Relaxed structures from a DFT study of interstitial F in amorphous Ga-Zn oxide (Ga:Zn = 1:2)

They can include metastable forms and reference structures, such as a clean host or a free molecule. Learned potentials proposed many of the starting structures, and made any amorphous part.

A periodic cell (FGa24O84Zn48, charge -1), relaxed in r2SCAN:
157
Lattice="12.5407 0 0 0 12.5407 0 0 0 12.5407" pbc="T T T"
Zn 11.219 7.182 0.013
Zn 2.124 11.066 0.043
O 6.961 11.55 0.002
O 11.815 0.614 0.083
Ga 7.249 7.733 0.206
O 6.823 3.063 0.413
O 0.366 10.314 0.404
O 8.905 1.229 0.544
Zn 0.979 3.914 0.597
Ga 5.585 10.489 0.559
O 9.618 6.432 0.879
O 4.534 1.453 0.957
Ga 10.169 4.677 0.972
O 1.912 5.597 1.029
O 9.985 10.874 1.045
Ga 11.668 11.54 1.013
Zn 2.668 1.064 1.178
Zn 7.056 4.796 1.243
Ga 3.207 6.903 1.349
Zn 8.372 11.912 1.252
O 11.878 4.477 1.624
Zn 12.107 1.678 1.729
O 12.197 7.369 1.681
Zn 0.715 8.926 1.694
O 1.412 2.424 1.915
O 7.372 7.937 2.056
O 2.566 8.411 2.111
Ga 8.898 2.033 2.192
O 8.894 3.908 2.154
O 2.438 11.897 2.155
O 4.746 6.668 2.337
O 5.296 10.015 2.31
Zn 5.415 2.081 2.554
Ga 0.209 5.874 2.585
O 12.232 12.29 2.64
O 4.115 3.603 2.724
Zn 9.217 7.322 2.654
O 10.549 1.702 2.932
Ga 5.716 8.269 2.852
O 7.295 1.682 3.037
O 6.629 4.841 3.124
Zn 4.077 11.285 3.078
O 7.979 11.409 3.182
Ga 2.343 3.366 3.254
Ga 4.862 5.132 3.441
O 10.008 8.839 3.516
O 0.58 9.736 3.486
Ga 1.226 11.482 3.548
O 1.504 4.945 3.577
O 5.092 0.277 3.795
Ga 8.235 4.513 3.924
Ga 6.947 0.134 4.009
Zn 2.382 8.892 3.981
O 9.256 5.972 4.075
Ga 11.197 0.426 4.173
Ga 9.051 10.22 4.192
O 12.258 6.649 4.322
Zn 11.758 8.563 4.254
O 2.857 10.747 4.525
O 5.272 8.352 4.622
O 2.53 2.449 4.845
O 10.315 11.434 4.881
O 4.089 5.436 5.028
O 0.41 12.395 5.039
Zn 4.105 1.169 5.233
Zn 1.368 5.911 5.263
Zn 10.703 5.996 5.342
O 8.236 3.419 5.387
O 5.238 2.687 5.519
O 2.201 7.732 5.519
O 10.678 1.353 5.717
Zn 4.184 7.212 5.741
O 8.136 9.673 5.685
O 7.384 0.547 5.753
Zn 1.287 1.354 5.892
Zn 3.667 3.831 6.031
Zn 6.245 9.33 5.973
Ga 6.896 2.361 6.14
O 11.455 4.376 6.121
O 12.222 9.145 6.146
Zn 10.043 3.059 6.211
Zn 11.938 11.041 6.165
Zn 9.387 0.084 6.284
Zn 3.373 11.075 6.354
O 2.98 0.465 6.691
O 1.806 4.808 6.831
O 5.326 10.876 6.822
Ga 1.362 8.598 6.942
O 9.994 6.835 6.982
Zn 8.591 8.231 7.014
Ga 0.206 3.95 7.361
O 6.732 8.087 7.447
O 0.56 2.16 7.453
O 2.215 10.075 7.545
Zn 6.917 11.771 7.513
O 3.947 7.161 7.627
Zn 11.239 8.214 7.618
F 4.513 4.215 7.837
O 11.374 11.639 7.875
O 8.695 12.116 7.933
O 6.737 2.137 7.994
O 9.465 3.377 8.061
Zn 3.059 5.601 8.204
Zn 10.027 5.255 8.285
O 0.452 7.678 8.257
Zn 12.012 0.83 8.411
Ga 2.644 0.784 8.508
O 9.745 9.184 8.504
Ga 5.465 7.478 8.598
Zn 4.869 10.6 8.739
Ga 9.893 11.036 8.814
O 11.918 4.633 8.932
Zn 5.175 2.534 9.087
Ga 8.202 2.575 9.057
O 3.273 2.327 9.189
O 1.123 0.084 9.291
Zn 1.896 10.804 9.327
O 3.649 11.929 9.302
Zn 0.402 6.189 9.458
O 6.639 11.171 9.529
O 4.992 8.936 9.681
O 5.871 6.164 9.761
O 9.311 6.154 9.816
O 2.211 5.368 9.872
O 11.435 1.617 10.077
Zn 9.628 7.963 10.082
O 7.475 3.666 10.369
Zn 7.61 5.581 10.371
O 8.489 1.341 10.472
Zn 2.545 3.531 10.503
Zn 11.503 3.487 10.529
Zn 6.736 9.555 10.568
O 9.871 11.379 10.598
Zn 7.05 0.02 10.801
O 5.48 1.337 10.778
O 1.98 9.629 10.834
Zn 4.002 0.055 11.115
Zn 0.611 1.107 11.092
Zn 0.295 8.889 11.139
Zn 10.249 0.618 11.275
O 0.201 6.846 11.289
O 10.962 8.701 11.327
Zn 3.828 8.925 11.271
O 0.82 3.187 11.402
Zn 4.949 5.742 11.388
O 8.248 8.645 11.427
O 4.211 3.946 11.553
Zn 1.944 6.17 11.638
Ga 8.31 2.698 11.831
O 2.231 0.417 11.933
Zn 9.655 10.007 11.921
O 9.982 3.659 11.972
O 3.625 7.103 12.065
Ga 5.213 2.551 12.182
O 4.051 10.863 12.162
O 6.809 5.994 12.33
O 5.803 8.83 12.305

A periodic cell (FGa24O84Zn48, charge -1), relaxed in HSE06:
157
Lattice="12.5407 0 0 0 12.5407 0 0 0 12.5407" pbc="T T T"
Zn 11.232 7.182 0.027
Zn 2.115 11.07 0.019
O 6.955 11.55 0.012
O 11.82 0.597 0.085
Ga 7.238 7.746 0.203
O 6.831 3.068 0.408
O 0.367 10.305 0.416
O 8.902 1.232 0.556
Zn 0.985 3.917 0.614
Ga 5.579 10.491 0.56
O 9.639 6.423 0.898
O 4.532 1.476 0.959
Ga 10.169 4.67 0.987
O 1.962 5.571 0.994
O 9.984 10.878 1.033
Ga 11.668 11.529 1.016
Zn 2.672 1.062 1.181
Zn 7.061 4.799 1.236
Ga 3.209 6.899 1.34
Zn 8.371 11.909 1.258
O 11.877 4.48 1.634
Zn 12.113 1.652 1.736
O 12.238 7.355 1.676
Zn 0.737 8.923 1.705
O 1.412 2.423 1.926
O 7.357 7.943 2.049
O 2.578 8.397 2.119
Ga 8.902 2.034 2.198
O 8.899 3.904 2.169
O 2.434 11.907 2.167
O 4.746 6.67 2.332
O 5.286 10.016 2.305
Zn 5.416 2.081 2.558
Ga 0.175 5.867 2.613
O 12.222 12.275 2.642
O 4.11 3.605 2.738
Zn 9.193 7.322 2.665
Ga 5.705 8.273 2.849
O 10.55 1.688 2.93
O 7.301 1.68 3.038
O 6.623 4.839 3.115
Zn 4.074 11.293 3.083
O 7.978 11.415 3.195
Ga 2.338 3.376 3.255
Ga 4.86 5.138 3.429
O 10.005 8.843 3.508
O 0.587 9.735 3.489
Ga 1.224 11.482 3.548
O 1.502 4.958 3.562
O 5.097 0.282 3.798
Ga 8.216 4.511 3.927
Ga 6.947 0.143 4.014
Zn 2.388 8.898 3.984
O 9.226 5.971 4.083
Ga 11.191 0.42 4.175
Ga 9.049 10.217 4.19
O 12.233 6.643 4.328
Zn 11.756 8.569 4.25
O 2.855 10.752 4.526
O 5.268 8.352 4.616
O 2.529 2.461 4.843
O 10.314 11.427 4.877
O 4.095 5.437 5.016
O 0.407 12.403 5.029
Zn 4.103 1.179 5.231
Zn 1.363 5.917 5.256
Zn 10.678 5.983 5.343
O 8.223 3.421 5.388
O 5.245 2.681 5.529
O 2.195 7.734 5.52
O 10.655 1.344 5.707
Zn 4.182 7.206 5.739
O 8.137 9.656 5.672
O 7.377 0.553 5.756
Zn 1.29 1.359 5.89
Zn 3.682 3.836 6.016
Zn 6.249 9.322 5.97
O 11.44 4.37 6.122
O 12.223 9.152 6.142
Ga 6.896 2.364 6.152
Zn 10.035 3.05 6.212
Zn 11.935 11.05 6.165
Zn 9.37 0.07 6.268
Zn 3.373 11.075 6.356
O 2.98 0.468 6.69
O 1.783 4.819 6.827
O 5.329 10.868 6.825
Ga 1.356 8.599 6.938
O 9.992 6.835 6.98
Zn 8.586 8.226 7.017
O 0.543 2.169 7.437
Ga 0.193 3.955 7.356
O 6.728 8.075 7.442
O 2.213 10.069 7.539
Zn 6.914 11.773 7.53
O 3.952 7.157 7.624
Zn 11.24 8.21 7.602
F 4.498 4.215 7.829
O 11.387 11.638 7.881
O 8.703 12.083 7.918
O 6.741 2.141 8.003
O 9.453 3.375 8.06
Zn 3.048 5.602 8.189
O 0.451 7.675 8.247
Zn 10.022 5.253 8.288
Zn 12.024 0.834 8.419
Ga 2.656 0.782 8.506
O 9.756 9.178 8.502
Ga 5.465 7.472 8.593
Zn 4.873 10.594 8.739
Ga 9.906 11.027 8.806
O 11.918 4.637 8.931
Zn 5.183 2.537 9.108
Ga 8.204 2.578 9.066
O 3.282 2.317 9.191
O 1.136 0.097 9.29
Zn 1.894 10.811 9.312
O 3.651 11.926 9.296
Zn 0.408 6.19 9.458
O 6.631 11.182 9.535
O 4.997 8.929 9.676
O 5.873 6.164 9.754
O 9.299 6.163 9.804
O 2.214 5.369 9.865
O 11.441 1.619 10.084
Zn 9.619 7.967 10.088
O 7.488 3.662 10.378
Zn 7.607 5.577 10.37
O 8.492 1.344 10.479
Zn 2.555 3.535 10.499
Zn 11.523 3.485 10.534
Zn 6.727 9.562 10.57
O 9.882 11.374 10.585
Zn 7.049 0.024 10.815
O 5.481 1.336 10.79
O 1.97 9.65 10.83
Zn 3.999 0.053 11.11
Zn 0.614 1.113 11.1
Zn 0.294 8.884 11.144
Zn 10.258 0.609 11.266
O 0.217 6.857 11.286
O 10.958 8.689 11.336
Zn 3.824 8.936 11.261
O 0.833 3.192 11.412
Zn 4.952 5.752 11.383
O 8.239 8.652 11.428
O 4.234 3.945 11.533
Zn 1.958 6.171 11.629
Ga 8.322 2.696 11.838
O 2.235 0.418 11.936
Zn 9.662 10.007 11.911
O 9.985 3.66 11.987
O 3.631 7.119 12.061
Ga 5.222 2.556 12.184
O 4.051 10.864 12.162
O 6.813 6.008 12.332
O 5.804 8.843 12.302
